Relaxed point defects in Dy2Au3Ga5 (Ibam)

Each is one defect in a periodic cell, named by the atoms that it adds and removes. Nearby atoms may have rearranged, and its site needn't be the most stable one. Unless it was free, the lattice is the bulk crystal's, which may come from another functional.

One Ga vacancy (Au18Dy12Ga29), relaxed in r2SCAN:
59
Lattice="-10.9416 0 0 5.4708 -5.8772 -8.9583 0 -23.5089 -17.9166" pbc="T T T"
Ga -5.492 -26.407 -22.408
Au -5.373 -23.604 -22.442
Dy -2.744 -24.978 -20.907
Au 1.456 -24.973 -20.896
Ga -7.02 -24.92 -20.908
Ga -3.975 -22.101 -20.894
Au -1.513 -22.003 -20.905
Dy 2.652 -22.019 -20.863
Au -5.566 -23.464 -19.37
Ga -0.038 -23.502 -19.363
Ga -5.49 -20.613 -19.386
Ga -0.029 -20.53 -19.377
Dy 2.716 -19.069 -17.956
Dy -2.741 -22.111 -17.937
Au -3.878 -19.166 -17.913
Ga -7.057 -22.014 -17.84
Au -9.526 -21.94 -17.824
Ga -1.372 -19.326 -17.622
Ga -5.497 -20.564 -16.413
Ga -5.496 -17.692 -16.413
Au -0.025 -17.54 -16.413
Ga -9.622 -19.329 -15.207
Au -7.114 -19.165 -14.913
Dy -2.766 -19.07 -14.871
Dy 2.673 -16.223 -14.932
Au -4.004 -16.146 -14.932
Ga -1.54 -16.182 -14.832
Ga -5.55 -17.654 -13.47
Ga -0.011 -14.731 -13.397
Ga -5.464 -14.647 -13.402
Dy -2.702 -10.265 -11.963
Dy -8.248 -13.224 -11.921
Ga -3.973 -13.167 -11.919
Au -1.508 -13.219 -11.931
Ga 3.924 -10.347 -11.932
Au 1.461 -10.248 -11.922
Ga -5.51 -8.854 -10.472
Ga -0.058 -8.769 -10.467
Au -5.618 -11.848 -10.385
Ga 0.029 -11.778 -10.398
Ga -3.98 -10.303 -9.036
Ga 1.477 -7.346 -8.98
Dy -8.195 -10.345 -8.936
Au -1.517 -10.268 -8.937
Au 3.936 -7.421 -8.938
Dy -2.742 -7.338 -8.935
Ga -5.496 -8.883 -7.455
Ga -0.025 -8.779 -7.455
Ga -5.496 -5.865 -7.455
Au -0.025 -5.886 -7.455
Au -3.986 -7.421 -5.973
Dy -8.253 -7.337 -5.975
Ga 1.535 -4.381 -6.028
Au -6.938 -4.311 -6.042
Ga -1.527 -7.347 -5.93
Dy -2.78 -4.479 -5.931
Ga -5.483 -5.872 -4.504
Au 0.045 -5.831 -4.498
Ga -0.032 -2.982 -4.482
